Relaxed surfaces of InBO3 (R-3c)

Miller indices refer to the conventional cell with roughly a = 4.8 Å, c = 15.4 Å. A slab's termination, or an adsorbate's site, needn't be the most stable one. Unless it was free, the lattice is the bulk crystal's, which may come from another functional.

A (10-14) slab (8 B, 8 In and 24 O atoms), relaxed in r2SCAN+rVV10:
40
Lattice="4.8339 0 0 0 7.5887 0 0 0 24.4624" pbc="T T F"
O 0.758 1.663 7.163
O 4.076 5.457 7.163
B 0.061 2.56 7.88
O 3.495 2.586 7.865
O 1.339 6.381 7.865
B 4.773 6.354 7.88
In 2.361 0.726 8.056
In 2.473 4.52 8.056
O 0.713 3.493 8.719
O 4.121 7.287 8.719
O 1.715 1 10.07
O 3.119 4.794 10.07
O 3.794 1.882 10.8
In 0.034 3.756 10.778
O 1.04 5.676 10.8
In 4.8 7.551 10.778
B 2.419 1.887 10.853
B 2.415 5.681 10.853
O 1.749 2.781 11.647
O 3.085 6.576 11.647
O 0.668 0.298 12.816
O 4.166 4.092 12.816
B 4.832 1.192 13.61
B 0.002 4.987 13.61
O 3.457 1.198 13.662
In 2.451 3.117 13.685
O 1.377 4.992 13.662
In 2.383 6.911 13.685
O 0.702 2.079 14.392
O 4.132 5.874 14.392
O 3.13 3.381 15.743
O 1.704 7.175 15.743
In 0.056 2.353 16.406
In 4.778 6.148 16.406
B 2.356 0.52 16.582
O 3.756 0.493 16.598
O 1.078 4.287 16.598
B 2.478 4.314 16.582
O 1.659 1.416 17.299
O 3.175 5.21 17.299

A (10-14) slab (12 B, 12 In and 36 O atoms), relaxed in r2SCAN+rVV10 with the first 20 atoms held:
60
Lattice="4.8339 0 0 0 7.5887 0 0 0 30.1347" pbc="T T F"
O 0.688 0.306 12.842
O 4.146 4.1 12.842
B 0 1.182 13.649
O 3.459 1.182 13.649
In 2.417 3.079 13.649
B 0 4.976 13.649
O 1.375 4.976 13.649
In 2.417 6.873 13.649
O 0.688 2.058 14.456
O 4.146 5.852 14.456
O 3.105 3.385 15.679
O 1.729 7.179 15.679
B 2.417 0.467 16.485
O 3.792 0.467 16.485
In 0 2.364 16.485
O 1.042 4.261 16.485
B 2.417 4.261 16.485
In 0 6.158 16.485
O 1.729 1.343 17.292
O 3.105 5.137 17.292
O 0.761 1.661 7.171
O 4.073 5.455 7.171
B 0.062 2.556 7.89
O 3.495 2.579 7.867
B 4.772 6.35 7.89
O 1.339 6.373 7.867
In 2.366 0.715 8.052
In 2.468 4.509 8.052
O 0.709 3.489 8.731
O 4.124 7.283 8.731
O 1.724 0.989 10.066
O 3.11 4.783 10.066
B 2.419 1.884 10.841
O 3.793 1.89 10.801
In 0.022 3.772 10.795
O 1.041 5.684 10.801
B 2.415 5.679 10.841
In 4.812 7.567 10.795
O 1.735 2.775 11.63
O 3.099 6.57 11.63
O 4.152 2.668 18.505
O 0.682 6.462 18.505
In 2.439 1.671 19.34
B 0.002 3.559 19.294
O 1.376 3.553 19.333
In 2.395 5.465 19.34
O 3.458 7.348 19.333
B 4.832 7.353 19.294
O 0.693 0.66 20.069
O 4.141 4.454 20.069
O 3.126 1.954 21.404
O 1.708 5.749 21.404
In 0.051 0.934 22.083
In 4.783 4.728 22.083
B 2.479 2.887 22.245
B 2.355 6.682 22.245
O 1.078 2.864 22.268
O 3.756 6.658 22.268
O 3.178 3.782 22.964
O 1.656 7.577 22.964
